Relaxed point defects in Sr3Se2Sb2AlLi (P2/m)

Each is one defect in a periodic cell, named by the atoms that it adds and removes. Nearby atoms may have rearranged, and its site needn't be the most stable one. Unless it was free, the lattice is the bulk crystal's, which may come from another functional.

One Se vacancy (Al8Li8Sb16Se15Sr24), relaxed in r2SCAN+rVV10:
71
Lattice="7.8219 -8.933 0.0214 7.8219 8.933 0.0214 -18.2096 0 14.8147" pbc="T T T"
Sr 7.825 -4.469 0.023
Sr 3.913 -2.226 0.019
Sr 11.736 -2.236 0.033
Sr 0.001 0 0.001
Sr 7.826 0 0.029
Sr 3.913 2.226 0.019
Sr 11.736 2.236 0.033
Sr 7.825 4.469 0.023
Se 5.222 -4.461 1.792
Se 1.298 -2.232 1.784
Se 9.126 -2.238 1.8
Se 13.041 0 1.813
Se 1.298 2.232 1.784
Se 9.126 2.238 1.8
Se 5.222 4.461 1.792
Sr 2.593 -4.466 3.541
Sr 2.576 0 3.55
Sr 2.593 4.466 3.541
Sr -1.298 -2.234 3.558
Sr 6.532 -2.229 3.576
Sr 10.41 0 3.561
Sr -1.298 2.234 3.558
Sr 6.532 2.229 3.576
Sb -3.91 -2.233 5.579
Sb 3.916 -2.232 5.59
Sb -3.91 2.233 5.579
Sb 3.916 2.232 5.59
Sb -0.047 -4.471 5.681
Sb -0.047 0 5.682
Sb 7.78 0 5.703
Sb -0.047 4.471 5.681
Li 1.3 -6.701 6.518
Al -2.61 -4.466 6.469
Li 1.301 -2.235 6.511
Al -2.61 0 6.471
Al 5.218 0 6.486
Li 1.301 2.235 6.511
Al -2.61 4.466 6.469
Li 1.3 6.701 6.518
Li -3.861 -6.7 8.341
Li -3.865 -2.234 8.347
Li -3.865 2.234 8.347
Li -3.861 6.7 8.341
Al 0.046 -4.467 8.389
Al -7.773 0 8.37
Al 0.045 0 8.391
Al 0.046 4.467 8.389
Sb -2.516 -4.466 9.176
Sb -10.337 0 9.152
Sb -2.519 0 9.176
Sb -2.516 4.466 9.176
Sb -6.478 -2.236 9.265
Sb 1.347 -2.233 9.279
Sb -6.478 2.236 9.265
Sb 1.347 2.233 9.279
Sr -5.154 -4.469 11.319
Sr -9.091 -2.235 11.282
Sr -1.269 -2.232 11.3
Sr -12.976 0 11.299
Sr -5.156 0 11.32
Sr -9.091 2.235 11.282
Sr -1.269 2.232 11.3
Sr -5.154 4.469 11.319
Se -15.606 0 13.048
Se -7.779 -4.478 13.074
Se -11.685 -2.231 13.066
Se -3.863 -2.233 13.078
Se -7.791 0 13.074
Se -11.685 2.231 13.066
Se -3.863 2.233 13.078
Se -7.779 4.478 13.074
